Relaxed structures: P21/m Ir4Si5(001) on I4/mcm CsN3(112)

5 cells of Ir4Si5(001) on 2 of CsN3(112), with [100] along [11-1]; the film is strained by +3.2% and +1.8% in the plane and −1.1% along its normal. The learned potential PET-MAD placed the film on the substrate, for up to three pairs of terminations. DFT then relaxed up to 6 Å on each side of the interface, with the rest of the substrate held and the rest of the film rigid, and the same atoms of each slab alone.

The interface (24 Cs, 40 Ir, 72 N and 50 Si atoms), relaxed in r2SCAN+rVV10:
186
Lattice="6.0835 0 0 0 18.3748 0 0 0 43.2" pbc="T T F"
N 1.762 2.308 7.207
N 1.762 11.495 7.207
Cs 3.72 4.632 7.271
N 0.681 6.895 7.345
N 0.679 8.072 7.325
Cs 3.716 9.162 7.264
Cs 3.72 13.819 7.271
N 0.681 16.082 7.345
N 0.679 17.259 7.325
Cs 3.716 18.349 7.264
N 0.687 5.718 7.362
N 0.687 14.905 7.362
N 0.664 2.306 7.607
N 0.664 11.493 7.607
N 5.645 2.303 8.027
N 5.645 11.49 8.027
N 4.2 6.898 9.491
N 4.2 16.085 9.491
Cs 0.305 0.021 10.316
N 3.351 1.113 10.3
N 3.346 2.288 10.29
N 3.343 3.464 10.292
Cs 0.301 4.58 10.325
N 3.346 6.897 10.301
Cs 0.305 9.209 10.316
N 3.351 10.3 10.3
N 3.346 11.476 10.29
N 3.343 12.651 10.292
Cs 0.301 13.768 10.325
N 3.346 16.085 10.301
N 2.493 6.895 11.11
N 2.493 16.082 11.11
N 0.867 2.297 12.582
N 0.867 11.484 12.582
Cs 3.015 0 13.358
N 6.057 2.297 13.358
Cs 3.015 4.594 13.358
N 6.057 5.707 13.358
N 6.057 6.891 13.358
N 6.057 8.074 13.358
Cs 3.015 9.187 13.358
N 6.057 11.484 13.358
Cs 3.015 13.781 13.358
N 6.057 14.894 13.358
N 6.057 16.078 13.358
N 6.057 17.262 13.358
N 5.163 2.297 14.134
N 5.163 11.484 14.134
N 3.482 6.891 15.594
N 3.482 16.078 15.594
Cs 5.63 0 16.37
N 2.588 1.113 16.37
N 2.588 2.297 16.37
N 2.588 3.481 16.37
Cs 5.63 4.594 16.37
N 2.588 6.891 16.37
Cs 5.63 9.187 16.37
N 2.588 10.3 16.37
N 2.588 11.484 16.37
N 2.588 12.668 16.37
Cs 5.63 13.781 16.37
N 2.588 16.078 16.37
N 1.694 6.891 17.146
N 1.694 16.078 17.146
N 0.025 2.304 18.474
N 5.959 11.46 18.502
N 5.217 2.232 19.24
Cs 2.176 13.78 19.238
Cs 2.161 9.169 19.315
N 5.083 11.431 19.286
N 5.292 5.646 19.436
N 5.267 6.821 19.4
N 5.238 8 19.369
N 5.117 16.034 19.425
N 4.987 17.2 19.353
Cs 2.181 4.37 19.486
N 5.245 14.862 19.501
Cs 1.931 0.082 19.701
N 4.33 2.16 20.009
N 4.21 11.401 20.078
N 1.046 11.752 21.345
N 3.071 6.763 21.452
N 2.636 16.005 21.57
N 2.25 6.957 22.249
N 1.606 11.254 22.224
N 2.103 15.303 22.317
Cs 4.612 0.03 22.426
N 1.732 1.757 22.445
Cs 4.952 4.175 22.372
Cs 5.077 9.183 22.389
Cs 4.738 13.549 22.412
N 1.548 0.572 23.013
N 1.723 2.938 23.04
N 1.387 7.17 23.043
N 2.178 10.684 23.108
N 1.594 14.511 23.055
Si 1.517 0.088 24.715
Si 1.596 3.291 24.776
Si 1.575 7.109 24.924
Si 1.699 10.816 24.946
Si 1.62 14.586 24.945
Si 4.536 16.402 25.601
Si 4.555 1.665 25.698
Si 4.524 5.293 25.66
Si 4.531 8.971 25.731
Si 4.55 12.677 25.714
Ir 2.238 5.221 26.131
Ir 2.246 16.518 26.088
Ir 5.836 3.487 26.231
Ir 2.247 8.954 26.223
Ir 5.817 10.825 26.2
Ir 2.262 12.707 26.203
Ir 5.781 14.557 26.226
Ir 5.836 18.202 26.234
Ir 2.283 1.637 26.317
Ir 5.783 7.122 26.261
Si 3.509 14.592 27.312
Si 3.567 3.466 27.356
Si 3.512 7.101 27.35
Si 3.524 10.837 27.371
Si 3.592 18.207 27.355
Si 0.575 5.305 28.036
Si 0.581 16.375 28.013
Si 0.571 1.648 28.105
Si 0.559 8.988 28.073
Si 0.563 12.694 28.054
Ir 2.863 5.311 28.944
Ir 5.34 10.844 28.938
Ir 5.327 14.534 28.937
Ir 2.866 16.354 28.929
Ir 2.873 1.65 29.012
Ir 5.337 3.498 28.962
Ir 5.324 7.146 28.959
Ir 2.858 8.992 28.97
Ir 2.858 12.694 28.96
Ir 5.342 18.171 28.966
Si 1.534 7.147 29.85
Si 1.528 14.53 29.84
Si 1.541 3.486 29.864
Si 1.55 10.847 29.851
Si 1.546 18.182 29.86
Si 4.678 1.651 30.584
Si 4.678 5.325 30.584
Si 4.678 9 30.584
Si 4.678 12.675 30.584
Si 4.678 16.35 30.584
Ir 2.328 1.649 31.727
Ir 5.979 3.491 31.677
Ir 2.328 5.324 31.727
Ir 5.979 7.166 31.677
Ir 2.328 8.999 31.727
Ir 5.979 10.841 31.677
Ir 2.328 12.674 31.727
Ir 5.979 14.516 31.677
Ir 2.328 16.349 31.727
Ir 5.979 18.191 31.677
Si 3.668 3.488 32.251
Si 3.668 7.163 32.251
Si 3.668 10.838 32.251
Si 3.668 14.513 32.251
Si 3.668 18.188 32.251
Si 0.39 1.654 33.264
Si 0.39 5.329 33.264
Si 0.39 9.004 33.264
Si 0.39 12.679 33.264
Si 0.39 16.354 33.264
Si 3.169 1.652 34.023
Si 3.169 5.327 34.023
Si 3.169 9.002 34.023
Si 3.169 12.677 34.023
Si 3.169 16.352 34.023
Ir 4.67 3.489 34.357
Ir 4.67 7.164 34.357
Ir 4.67 10.839 34.357
Ir 4.67 14.514 34.357
Ir 4.67 18.189 34.357
Ir 1.283 1.656 35.414
Ir 1.283 5.331 35.414
Ir 1.283 9.006 35.414
Ir 1.283 12.681 35.414
Ir 1.283 16.356 35.414
Si 2.684 3.495 35.749
Si 2.684 7.17 35.749
Si 2.684 10.845 35.749
Si 2.684 14.52 35.749
Si 2.684 18.195 35.749

The strained slab of P21/m Ir4Si5(001) alone (40 Ir and 50 Si atoms), relaxed in r2SCAN+rVV10:
90
Lattice="6.0835 0 0 0 18.3748 0 0 0 24" pbc="T T F"
Si 1.543 3.439 6.631
Si 1.543 7.114 6.631
Si 1.543 10.789 6.631
Si 1.543 14.464 6.631
Si 1.543 18.139 6.631
Si 4.467 1.602 7.327
Si 4.467 5.277 7.327
Si 4.467 8.952 7.327
Si 4.467 12.627 7.327
Si 4.467 16.302 7.327
Ir 2.167 1.602 7.902
Ir 5.726 3.44 7.937
Ir 2.167 5.277 7.902
Ir 5.726 7.115 7.937
Ir 2.167 8.952 7.902
Ir 5.726 10.79 7.937
Ir 2.167 12.627 7.902
Ir 5.726 14.465 7.937
Ir 2.167 16.302 7.902
Ir 5.726 18.14 7.937
Si 3.459 3.44 9.043
Si 3.459 7.115 9.043
Si 3.459 10.79 9.043
Si 3.459 14.464 9.043
Si 3.459 18.14 9.043
Si 0.466 1.602 9.752
Si 0.466 5.277 9.752
Si 0.466 8.952 9.752
Si 0.466 12.627 9.752
Si 0.466 16.302 9.752
Ir 5.234 3.44 10.649
Ir 5.234 7.115 10.649
Ir 5.234 10.79 10.649
Ir 5.234 14.464 10.649
Ir 5.234 18.14 10.649
Ir 2.76 1.603 10.656
Ir 2.76 5.277 10.656
Ir 2.76 8.952 10.656
Ir 2.76 12.627 10.656
Ir 2.76 16.302 10.656
Si 1.441 3.44 11.556
Si 1.441 7.115 11.556
Si 1.441 10.79 11.556
Si 1.441 14.465 11.556
Si 1.441 18.14 11.556
Si 4.571 1.603 12.279
Si 4.571 5.277 12.279
Si 4.571 8.953 12.279
Si 4.571 12.627 12.279
Si 4.571 16.302 12.279
Ir 2.222 1.601 13.422
Ir 5.872 3.443 13.372
Ir 2.222 5.276 13.422
Ir 5.872 7.118 13.372
Ir 2.222 8.951 13.422
Ir 5.872 10.793 13.372
Ir 2.222 12.626 13.422
Ir 5.872 14.468 13.372
Ir 2.222 16.301 13.422
Ir 5.872 18.143 13.372
Si 3.561 3.44 13.946
Si 3.561 7.115 13.946
Si 3.561 10.79 13.946
Si 3.561 14.465 13.946
Si 3.561 18.14 13.946
Si 0.283 1.606 14.96
Si 0.283 5.281 14.96
Si 0.283 8.956 14.96
Si 0.283 12.631 14.96
Si 0.283 16.306 14.96
Si 3.062 1.604 15.718
Si 3.062 5.279 15.718
Si 3.062 8.954 15.718
Si 3.062 12.629 15.718
Si 3.062 16.304 15.718
Ir 4.564 3.441 16.052
Ir 4.564 7.116 16.052
Ir 4.564 10.791 16.052
Ir 4.564 14.466 16.052
Ir 4.564 18.141 16.052
Ir 1.176 1.608 17.11
Ir 1.176 5.283 17.11
Ir 1.176 8.958 17.11
Ir 1.176 12.633 17.11
Ir 1.176 16.308 17.11
Si 2.577 3.447 17.445
Si 2.577 7.122 17.445
Si 2.577 10.797 17.445
Si 2.577 14.472 17.445
Si 2.577 18.147 17.445

The interface (24 Cs, 40 Ir, 72 N and 50 Si atoms), relaxed in r2SCAN+rVV10:
186
Lattice="6.0835 0 0 0 18.3748 0 0 0 43.2" pbc="T T F"
N 1.762 2.308 7.33
N 1.762 11.495 7.33
Cs 3.72 4.632 7.394
N 0.679 8.072 7.448
Cs 3.716 9.162 7.388
Cs 3.72 13.819 7.394
N 0.679 17.259 7.448
Cs 3.716 18.349 7.388
N 0.687 5.718 7.485
N 0.681 6.895 7.468
N 0.687 14.905 7.485
N 0.681 16.082 7.468
N 0.664 2.306 7.73
N 0.664 11.493 7.73
N 5.645 2.303 8.151
N 5.645 11.49 8.151
N 4.2 6.898 9.614
N 4.2 16.085 9.614
Cs 0.305 0.021 10.44
N 3.351 1.113 10.423
N 3.346 2.288 10.413
N 3.343 3.464 10.415
Cs 0.301 4.58 10.448
N 3.346 6.897 10.424
Cs 0.305 9.209 10.44
N 3.351 10.3 10.423
N 3.346 11.476 10.413
N 3.343 12.651 10.415
Cs 0.301 13.768 10.448
N 3.346 16.085 10.424
N 2.493 6.895 11.233
N 2.493 16.082 11.233
N 0.867 2.297 12.706
N 0.867 11.484 12.706
Cs 3.015 0 13.482
N 6.057 2.297 13.482
Cs 3.015 4.594 13.482
N 6.057 5.707 13.482
N 6.057 6.891 13.482
N 6.057 8.074 13.482
Cs 3.015 9.187 13.482
N 6.057 11.484 13.482
Cs 3.015 13.781 13.482
N 6.057 14.894 13.482
N 6.057 16.078 13.482
N 6.057 17.262 13.482
N 5.163 2.297 14.258
N 5.163 11.484 14.258
N 3.482 6.891 15.717
N 3.482 16.078 15.717
Cs 5.63 0 16.494
N 2.588 1.113 16.494
N 2.588 2.297 16.494
N 2.588 3.481 16.494
Cs 5.63 4.594 16.494
N 2.588 6.891 16.494
Cs 5.63 9.187 16.494
N 2.588 10.3 16.494
N 2.588 11.484 16.494
N 2.588 12.668 16.494
Cs 5.63 13.781 16.494
N 2.588 16.078 16.494
N 1.694 6.891 17.27
N 1.694 16.078 17.27
N 0.091 2.27 18.606
N 6.048 11.53 18.714
Cs 2.411 18.306 19.328
N 5.367 2.367 19.459
Cs 2.147 4.497 19.517
Cs 2.238 13.816 19.515
N 5.255 14.966 19.517
N 5.199 5.759 19.589
N 5.192 6.938 19.598
N 5.181 8.117 19.612
Cs 2.125 9.348 19.571
N 5.242 11.521 19.574
N 5.351 16.139 19.585
N 5.445 17.313 19.651
N 4.557 2.469 20.307
N 4.435 11.512 20.432
N 2.373 6.933 21.602
N 1.72 1.534 21.673
N 2.627 16.151 21.752
N 1.5 12.293 22.069
N 1.563 6.812 22.442
N 1.314 2.271 22.479
N 1.826 16.607 22.479
Cs 4.695 0.293 22.593
N 1.419 11.255 22.591
Cs 4.564 4.705 22.653
Cs 4.599 9.219 22.705
Cs 4.917 13.989 22.653
N 1.34 10.203 23.143
N 1.035 17.061 23.227
N 0.883 3.019 23.294
N 0.741 6.694 23.283
Ir 1.349 2.813 25.401
Ir 1.371 6.507 25.399
Ir 1.45 10.175 25.374
Ir 1.412 17.433 25.374
Ir 1.503 13.794 25.452
Si 2.799 0.944 25.636
Si 3.035 12.005 25.579
Si 2.979 15.617 25.588
Si 2.801 4.656 25.673
Si 2.869 8.314 25.66
Si 5.982 0.931 26.334
Si 5.959 11.997 26.264
Si 5.986 15.612 26.333
Si 5.988 4.641 26.401
Si 6.005 8.364 26.364
Si 2.655 2.784 27.379
Si 2.647 6.491 27.398
Si 2.679 10.19 27.363
Si 2.688 13.81 27.407
Si 2.663 17.458 27.353
Ir 4.01 0.938 27.752
Ir 4.004 4.639 27.769
Ir 4.022 8.329 27.774
Ir 4.061 11.99 27.823
Ir 4.042 15.65 27.804
Ir 0.349 2.777 28.006
Ir 0.345 6.488 28.008
Ir 0.377 10.174 27.985
Ir 0.362 13.802 28.014
Ir 0.363 17.488 27.988
Si 1.68 0.941 29.043
Si 1.673 8.335 29.048
Si 1.697 11.991 29.039
Si 1.676 15.648 29.036
Si 1.655 4.631 29.057
Si 4.805 2.792 29.774
Si 4.805 6.473 29.775
Si 4.814 10.15 29.756
Si 4.813 13.822 29.768
Si 4.81 17.493 29.757
Ir 3.497 0.958 30.629
Ir 3.497 4.633 30.629
Ir 3.497 8.307 30.629
Ir 3.497 11.982 30.629
Ir 3.497 15.657 30.629
Ir 1.021 2.8 30.674
Ir 1.021 6.475 30.674
Ir 1.021 10.15 30.674
Ir 1.021 13.825 30.674
Ir 1.021 17.5 30.674
Si 5.799 0.961 31.532
Si 5.799 4.636 31.532
Si 5.799 8.311 31.532
Si 5.799 11.986 31.532
Si 5.799 15.661 31.532
Si 2.859 2.796 32.252
Si 2.859 6.471 32.252
Si 2.859 10.146 32.252
Si 2.859 13.821 32.252
Si 2.859 17.496 32.252
Ir 4.193 0.96 33.297
Ir 4.193 4.635 33.297
Ir 4.193 8.31 33.297
Ir 4.193 11.985 33.297
Ir 4.193 15.66 33.297
Ir 0.495 2.796 33.492
Ir 0.495 6.471 33.492
Ir 0.495 10.146 33.492
Ir 0.495 13.821 33.492
Ir 0.495 17.496 33.492
Si 1.848 0.959 33.905
Si 1.848 4.634 33.905
Si 1.848 8.309 33.905
Si 1.848 11.984 33.905
Si 1.848 15.659 33.905
Si 4.598 2.8 34.913
Si 4.598 6.475 34.913
Si 4.598 10.15 34.913
Si 4.598 13.825 34.913
Si 4.598 17.5 34.913
Si 1.588 2.798 35.722
Si 1.588 6.473 35.722
Si 1.588 10.148 35.722
Si 1.588 13.823 35.722
Si 1.588 17.498 35.722
Ir 3.034 0.96 35.851
Ir 3.034 4.635 35.851
Ir 3.034 8.31 35.851
Ir 3.034 11.985 35.851
Ir 3.034 15.66 35.851

The strained slab of P21/m Ir4Si5(001) alone (40 Ir and 50 Si atoms), relaxed in r2SCAN+rVV10:
90
Lattice="6.0835 0 0 0 18.3748 0 0 0 24" pbc="T T F"
Ir 1.654 2.73 6.799
Ir 1.669 6.404 6.797
Ir 1.669 10.073 6.797
Ir 1.655 13.744 6.799
Ir 1.655 17.426 6.797
Si 3.107 0.893 6.903
Si 3.114 4.563 6.905
Si 3.119 8.238 6.911
Si 3.115 11.914 6.906
Si 3.106 15.583 6.902
Si 0.106 0.891 7.667
Si 0.103 4.561 7.667
Si 0.111 8.239 7.66
Si 0.103 11.914 7.667
Si 0.105 15.587 7.667
Si 2.875 2.724 8.716
Si 2.877 6.403 8.721
Si 2.877 10.073 8.721
Si 2.875 13.752 8.716
Si 2.877 17.425 8.716
Ir 4.226 0.887 9.136
Ir 4.227 4.564 9.141
Ir 4.232 8.238 9.135
Ir 4.228 11.912 9.141
Ir 4.226 15.589 9.136
Ir 0.548 2.719 9.37
Ir 0.552 6.396 9.367
Ir 0.552 10.079 9.368
Ir 0.548 13.757 9.369
Ir 0.549 17.425 9.37
Si 1.881 0.887 10.378
Si 1.879 4.561 10.379
Si 1.881 8.238 10.379
Si 1.878 11.916 10.38
Si 1.881 15.59 10.377
Si 5 2.723 11.112
Si 5 6.398 11.108
Si 5 10.075 11.109
Si 5 13.75 11.112
Si 5.003 17.424 11.115
Ir 3.689 0.886 11.986
Ir 1.212 2.729 12.031
Ir 3.689 4.561 11.986
Ir 1.212 6.404 12.031
Ir 3.689 8.236 11.986
Ir 1.212 10.079 12.031
Ir 3.689 11.911 11.986
Ir 1.212 13.754 12.031
Ir 3.689 15.586 11.986
Ir 1.212 17.428 12.031
Si 5.991 0.89 12.89
Si 5.991 4.565 12.89
Si 5.991 8.239 12.89
Si 5.991 11.915 12.89
Si 5.991 15.589 12.89
Si 3.05 2.725 13.61
Si 3.05 6.4 13.61
Si 3.05 10.075 13.61
Si 3.05 13.75 13.61
Si 3.05 17.425 13.61
Ir 4.384 0.888 14.654
Ir 4.384 4.563 14.654
Ir 4.384 8.238 14.654
Ir 4.384 11.913 14.654
Ir 4.384 15.588 14.654
Ir 0.687 2.724 14.849
Ir 0.687 6.399 14.849
Ir 0.687 10.074 14.849
Ir 0.687 13.749 14.849
Ir 0.687 17.424 14.849
Si 2.04 0.888 15.263
Si 2.04 4.563 15.263
Si 2.04 8.238 15.263
Si 2.04 11.913 15.263
Si 2.04 15.587 15.263
Si 4.789 2.728 16.271
Si 4.789 6.403 16.271
Si 4.789 10.078 16.271
Si 4.789 13.753 16.271
Si 4.789 17.428 16.271
Si 1.779 2.727 17.08
Si 1.779 6.402 17.08
Si 1.779 10.076 17.08
Si 1.779 13.751 17.08
Si 1.779 17.426 17.08
Ir 3.225 0.888 17.208
Ir 3.225 4.563 17.208
Ir 3.225 8.238 17.208
Ir 3.225 11.913 17.208
Ir 3.225 15.588 17.208

The interface (24 Cs, 40 Ir, 72 N and 50 Si atoms), relaxed in r2SCAN+rVV10:
186
Lattice="6.0835 0 0 0 18.3748 0 0 0 43.2" pbc="T T F"
N 1.762 2.308 7.208
N 1.762 11.495 7.208
Cs 3.72 4.632 7.272
N 0.681 6.895 7.346
N 0.679 8.072 7.326
Cs 3.716 9.162 7.266
Cs 3.72 13.819 7.272
N 0.681 16.082 7.346
N 0.679 17.259 7.326
Cs 3.716 18.349 7.266
N 0.687 5.718 7.363
N 0.687 14.905 7.363
N 0.664 2.306 7.608
N 0.664 11.493 7.608
N 5.645 2.303 8.029
N 5.645 11.49 8.029
N 4.2 6.898 9.492
N 4.2 16.085 9.492
Cs 0.305 0.021 10.318
N 3.351 1.113 10.301
N 3.346 2.288 10.291
N 3.343 3.464 10.293
Cs 0.301 4.58 10.326
N 3.346 6.897 10.302
Cs 0.305 9.209 10.318
N 3.351 10.3 10.301
N 3.346 11.476 10.291
N 3.343 12.651 10.293
Cs 0.301 13.768 10.326
N 3.346 16.085 10.302
N 2.493 6.895 11.111
N 2.493 16.082 11.111
N 0.867 2.297 12.584
N 0.867 11.484 12.584
Cs 3.015 0 13.36
N 6.057 2.297 13.36
Cs 3.015 4.594 13.36
N 6.057 5.707 13.36
N 6.057 6.891 13.36
N 6.057 8.074 13.36
Cs 3.015 9.187 13.36
N 6.057 11.484 13.36
Cs 3.015 13.781 13.36
N 6.057 14.894 13.36
N 6.057 16.078 13.36
N 6.057 17.262 13.36
N 5.163 2.297 14.136
N 5.163 11.484 14.136
N 3.482 6.891 15.595
N 3.482 16.078 15.595
Cs 5.63 0 16.371
N 2.588 1.113 16.371
N 2.588 2.297 16.371
N 2.588 3.481 16.371
Cs 5.63 4.594 16.371
N 2.588 6.891 16.371
Cs 5.63 9.187 16.371
N 2.588 10.3 16.371
N 2.588 11.484 16.371
N 2.588 12.668 16.371
Cs 5.63 13.781 16.371
N 2.588 16.078 16.371
N 1.694 6.891 17.148
N 1.694 16.078 17.148
N 6.052 2.322 18.634
N 6.052 11.456 18.669
Cs 2.263 13.821 19.321
N 5.28 14.878 19.328
N 5.23 16.054 19.297
N 5.182 17.23 19.265
Cs 2.172 18.293 19.334
Cs 2.224 4.484 19.392
Cs 2.239 9.301 19.41
N 5.212 2.337 19.46
N 5.247 11.447 19.53
N 5.31 5.704 19.595
N 5.312 6.883 19.585
N 5.312 8.062 19.576
N 4.371 2.354 20.285
N 4.44 11.435 20.389
N 2.711 6.869 21.517
N 2.93 16.023 21.47
N 1.797 16.094 21.802
N 1.416 1.492 21.871
N 1.528 12.406 21.945
N 0.672 16.174 22.111
N 1.802 6.859 22.234
Cs 4.72 18.352 22.428
N 1.562 11.414 22.526
N 1.585 2.404 22.553
Cs 4.842 13.886 22.59
Cs 4.833 9.186 22.73
Cs 4.894 4.491 22.756
N 0.908 6.849 23.03
N 1.614 10.383 23.143
N 1.758 3.367 23.249
Si 1.462 6.84 24.923
Si 1.988 10.397 25.048
Si 1.594 17.889 24.969
Si 2.219 3.24 25.13
Si 2.051 14.229 25.17
Ir 3.226 16.264 25.446
Ir 3.272 1.077 25.475
Ir 3.258 5.41 25.504
Ir 3.193 8.37 25.471
Ir 3.354 12.304 25.468
Ir 0.021 3.188 26.48
Ir 5.766 6.823 26.497
Ir 6.026 10.556 26.48
Ir 6.058 14.128 26.493
Ir 5.815 17.905 26.481
Si 1.384 1.32 26.799
Si 1.372 5.069 26.803
Si 1.298 8.626 26.805
Si 1.464 12.319 26.811
Si 1.32 16.077 26.806
Si 4.191 1.348 27.593
Si 4.19 4.998 27.596
Si 4.182 8.668 27.567
Si 4.26 12.339 27.629
Si 4.173 16.048 27.56
Si 0.916 3.176 28.593
Si 0.871 6.838 28.569
Si 0.919 10.507 28.59
Si 0.925 14.189 28.601
Si 0.87 17.881 28.568
Ir 2.226 1.325 29.103
Ir 4.673 3.166 29.146
Ir 2.23 5.018 29.109
Ir 2.228 8.664 29.096
Ir 2.261 12.345 29.106
Ir 4.681 14.219 29.149
Ir 2.224 16.051 29.098
Ir 4.677 6.848 29.194
Ir 4.689 10.492 29.157
Ir 4.669 17.863 29.179
Si 5.996 1.332 30.267
Si 5.996 5.007 30.267
Si 5.996 8.682 30.267
Si 5.996 12.357 30.267
Si 5.996 16.032 30.267
Si 3.055 3.154 30.98
Si 3.055 6.829 30.98
Si 3.055 10.504 30.98
Si 3.055 14.179 30.98
Si 3.055 17.854 30.98
Ir 1.734 1.321 31.878
Ir 5.347 3.162 31.875
Ir 1.734 4.995 31.878
Ir 5.347 6.837 31.875
Ir 1.734 8.671 31.878
Ir 5.347 10.512 31.875
Ir 1.734 12.345 31.878
Ir 5.347 14.187 31.875
Ir 1.734 16.02 31.878
Ir 5.347 17.862 31.875
Si 4.033 1.323 32.795
Si 4.033 4.998 32.795
Si 4.033 8.673 32.795
Si 4.033 12.348 32.795
Si 4.033 16.023 32.795
Si 1.045 3.16 33.514
Si 1.045 6.835 33.514
Si 1.045 10.51 33.514
Si 1.045 14.185 33.514
Si 1.045 17.86 33.514
Ir 2.334 1.322 34.628
Ir 4.832 3.158 34.584
Ir 2.334 4.997 34.628
Ir 4.832 6.833 34.584
Ir 2.334 8.672 34.628
Ir 4.832 10.508 34.584
Ir 2.334 12.347 34.628
Ir 4.832 14.183 34.584
Ir 2.334 16.022 34.628
Ir 4.832 17.858 34.584
Si 0.024 1.323 35.205
Si 0.024 4.998 35.205
Si 0.024 8.673 35.205
Si 0.024 12.348 35.205
Si 0.024 16.023 35.205
Si 2.946 3.161 35.979
Si 2.946 6.836 35.979
Si 2.946 10.511 35.979
Si 2.946 14.186 35.979
Si 2.946 17.861 35.979

The strained slab of P21/m Ir4Si5(001) alone (40 Ir and 50 Si atoms), relaxed in r2SCAN+rVV10:
90
Lattice="6.0835 0 0 0 18.3748 0 0 0 24" pbc="T T F"
Si 1.566 6.828 6.465
Si 1.563 17.867 6.463
Si 1.996 10.451 6.646
Si 2.024 14.241 6.658
Si 2.253 3.159 6.763
Ir 3.202 8.451 6.93
Ir 3.334 12.335 6.94
Ir 3.208 16.254 6.932
Ir 3.259 1.044 6.955
Ir 3.259 5.275 6.955
Ir 0.085 3.16 7.98
Ir 5.823 6.806 8.014
Ir 6.061 10.549 8.005
Ir 6.075 14.146 8.003
Ir 5.822 17.885 8.013
Si 1.403 1.259 8.34
Si 1.404 5.06 8.341
Si 1.339 8.617 8.334
Si 1.479 12.344 8.347
Si 1.344 16.079 8.334
Si 4.147 1.315 9.095
Si 4.147 5.004 9.097
Si 4.129 8.655 9.06
Si 4.198 12.347 9.117
Si 4.131 16.04 9.062
Si 0.889 3.159 10.118
Si 0.839 6.832 10.106
Si 0.888 10.507 10.121
Si 0.89 14.187 10.122
Si 0.839 17.862 10.105
Ir 2.201 1.306 10.636
Ir 4.639 3.159 10.643
Ir 2.201 5.013 10.636
Ir 2.199 8.654 10.625
Ir 2.229 12.346 10.638
Ir 2.2 16.041 10.625
Ir 4.635 6.844 10.694
Ir 4.647 10.482 10.66
Ir 4.647 14.211 10.658
Ir 4.635 17.851 10.695
Si 5.955 1.324 11.782
Si 5.955 4.999 11.782
Si 5.955 8.674 11.782
Si 5.955 12.349 11.782
Si 5.955 16.024 11.782
Si 3.014 3.146 12.496
Si 3.014 6.821 12.496
Si 3.014 10.496 12.496
Si 3.014 14.171 12.496
Si 3.014 17.846 12.496
Ir 1.693 1.312 13.393
Ir 5.307 3.154 13.39
Ir 1.693 4.987 13.393
Ir 5.307 6.829 13.39
Ir 1.693 8.662 13.393
Ir 5.307 10.504 13.39
Ir 1.693 12.337 13.393
Ir 5.307 14.179 13.39
Ir 1.693 16.012 13.393
Ir 5.307 17.854 13.39
Si 3.993 1.315 14.31
Si 3.993 4.99 14.31
Si 3.993 8.665 14.31
Si 3.993 12.34 14.31
Si 3.993 16.015 14.31
Si 1.005 3.152 15.029
Si 1.005 6.827 15.029
Si 1.005 10.502 15.029
Si 1.005 14.176 15.029
Si 1.005 17.852 15.029
Ir 2.294 1.314 16.143
Ir 4.792 3.15 16.1
Ir 2.294 4.989 16.143
Ir 4.792 6.825 16.1
Ir 2.294 8.664 16.143
Ir 4.792 10.5 16.1
Ir 2.294 12.339 16.143
Ir 4.792 14.175 16.1
Ir 2.294 16.014 16.143
Ir 4.792 17.85 16.1
Si 6.067 1.315 16.72
Si 6.067 4.99 16.72
Si 6.067 8.665 16.72
Si 6.067 12.34 16.72
Si 6.067 16.015 16.72
Si 2.906 3.153 17.494
Si 2.906 6.828 17.494
Si 2.906 10.503 17.494
Si 2.906 14.178 17.494
Si 2.906 17.852 17.494
